Relaxed surfaces of Co2MnSi (Fm-3m)

Miller indices refer to the conventional cell with roughly a = 5.6 Å. A slab's termination, or an adsorbate's site, needn't be the most stable one. Unless it was free, the lattice is the bulk crystal's, which may come from another functional.

A (110) slab (12 Co, 6 Mn and 6 Si atoms, net moment 32.3 μB), relaxed in r2SCAN+rVV10:
24
Lattice="3.9389 0 0 0 5.5705 0 0 0 24.1273" pbc="T T F"
Mn 0 0 7.061
Co 1.969 1.468 7.143
Co 1.969 4.102 7.143
Si 0 2.785 7.225
Si 1.969 0 9.062
Co 0 1.376 9.12
Mn 1.969 2.785 9.124
Co 0 4.194 9.12
Mn 0 0 11.091
Co 1.969 1.385 11.077
Si 0 2.785 11.075
Co 1.969 4.185 11.077
Mn 1.969 2.785 13.036
Si 1.969 0 13.053
Co 0 1.4 13.05
Co 0 4.171 13.05
Mn 0 0 15.003
Co 1.969 1.409 15.007
Co 1.969 4.162 15.007
Si 0 2.785 15.066
Si 1.969 0 16.902
Co 0 1.317 16.985
Co 0 4.254 16.985
Mn 1.969 2.785 17.066

A (331) slab (32 Co, 16 Mn and 16 Si atoms, net moment 88.4 μB), relaxed in r2SCAN+rVV10:
64
Lattice="3.9389 0 0 0 17.1694 0 0 0 24.5037" pbc="T T F"
Mn 0 0.21 7.157
Co 1.969 15.81 7.493
Co 0 7.155 7.586
Si 1.969 5.805 7.885
Si 0 14.529 7.853
Co 1.969 13.219 8.042
Co 0 4.565 8.145
Mn 1.969 3.077 8.234
Mn 0 11.74 8.305
Co 1.969 10.306 8.71
Co 0 1.839 8.859
Si 1.969 0.508 9.046
Si 0 9.022 9.106
Co 1.969 7.695 9.289
Co 0 16.321 9.39
Mn 1.969 14.939 9.696
Mn 0 6.311 9.763
Co 0 13.558 9.993
Co 1.969 4.931 10.053
Si 1.969 12.189 10.238
Si 0 3.623 10.354
Co 0 10.858 10.617
Co 1.969 2.271 10.665
Mn 1.969 9.486 10.943
Mn 0 0.918 11.016
Co 0 8.137 11.318
Co 1.969 16.738 11.288
Si 1.969 6.759 11.616
Si 0 15.359 11.606
Co 1.969 13.999 11.902
Co 0 5.411 11.986
Mn 0 12.659 12.216
Mn 1.969 4.059 12.287
Co 1.969 11.307 12.517
Co 0 2.719 12.601
Si 1.969 1.358 12.898
Si 0 9.958 12.887
Co 1.969 8.581 13.186
Co 0 17.149 13.216
Mn 1.969 15.8 13.488
Mn 0 7.231 13.561
Co 0 14.446 13.839
Co 1.969 5.86 13.887
Si 1.969 13.094 14.15
Si 0 4.529 14.266
Co 1.969 3.16 14.511
Co 0 11.787 14.45
Mn 1.969 10.406 14.741
Mn 0 1.778 14.807
Co 1.969 0.397 15.114
Co 0 9.023 15.215
Si 1.969 7.696 15.398
Si 0 16.209 15.457
Co 1.969 14.878 15.645
Co 0 6.411 15.794
Mn 1.969 4.977 16.199
Mn 0 13.641 16.269
Co 1.969 12.152 16.358
Co 0 3.499 16.462
Si 0 10.913 16.619
Si 1.969 2.188 16.65
Co 1.969 9.563 16.918
Co 0 0.907 17.011
Mn 1.969 16.508 17.346

A (111) slab (8 Co, 4 Mn and 4 Si atoms, net moment 20.7 μB), relaxed in r2SCAN+rVV10 with the first 6 atoms held:
16
Lattice="3.9389 0 0 -1.9695 3.4112 0 0 0 26.3405" pbc="T T F"
Co 1.969 1.137 11.16
Si 0 0 11.964
Co 0 2.274 12.768
Mn 1.969 1.137 13.572
Co 0 0 14.376
Si 0 2.274 15.18
Mn 0 0 7.057
Co 0 2.274 8.073
Si 1.969 1.137 8.676
Co 0 0 9.557
Mn 0 2.274 10.381
Co 1.969 1.137 15.976
Mn 0 0 16.785
Co 0 2.274 17.714
Si 1.969 1.137 18.348
Co 0 0 19.13

A (100) slab (8 Co, 4 Mn and 4 Si atoms, net moment 23.6 μB), relaxed in r2SCAN+rVV10 with the first 8 atoms held:
16
Lattice="3.9389 0 0 0 3.9389 0 0 0 24.0284" pbc="T T F"
Co 1.969 0 9.925
Co 0 1.969 9.925
Si 0 0 11.318
Mn 1.969 1.969 11.318
Co 1.969 0 12.71
Co 0 1.969 12.71
Mn 0 0 14.103
Si 1.969 1.969 14.103
Co 1.969 0 7.002
Co 0 1.969 7.002
Mn 0 0 8.519
Si 1.969 1.969 8.543
Co 1.969 0 15.534
Co 0 1.969 15.534
Si 0 0 16.749
Mn 1.969 1.969 17.06
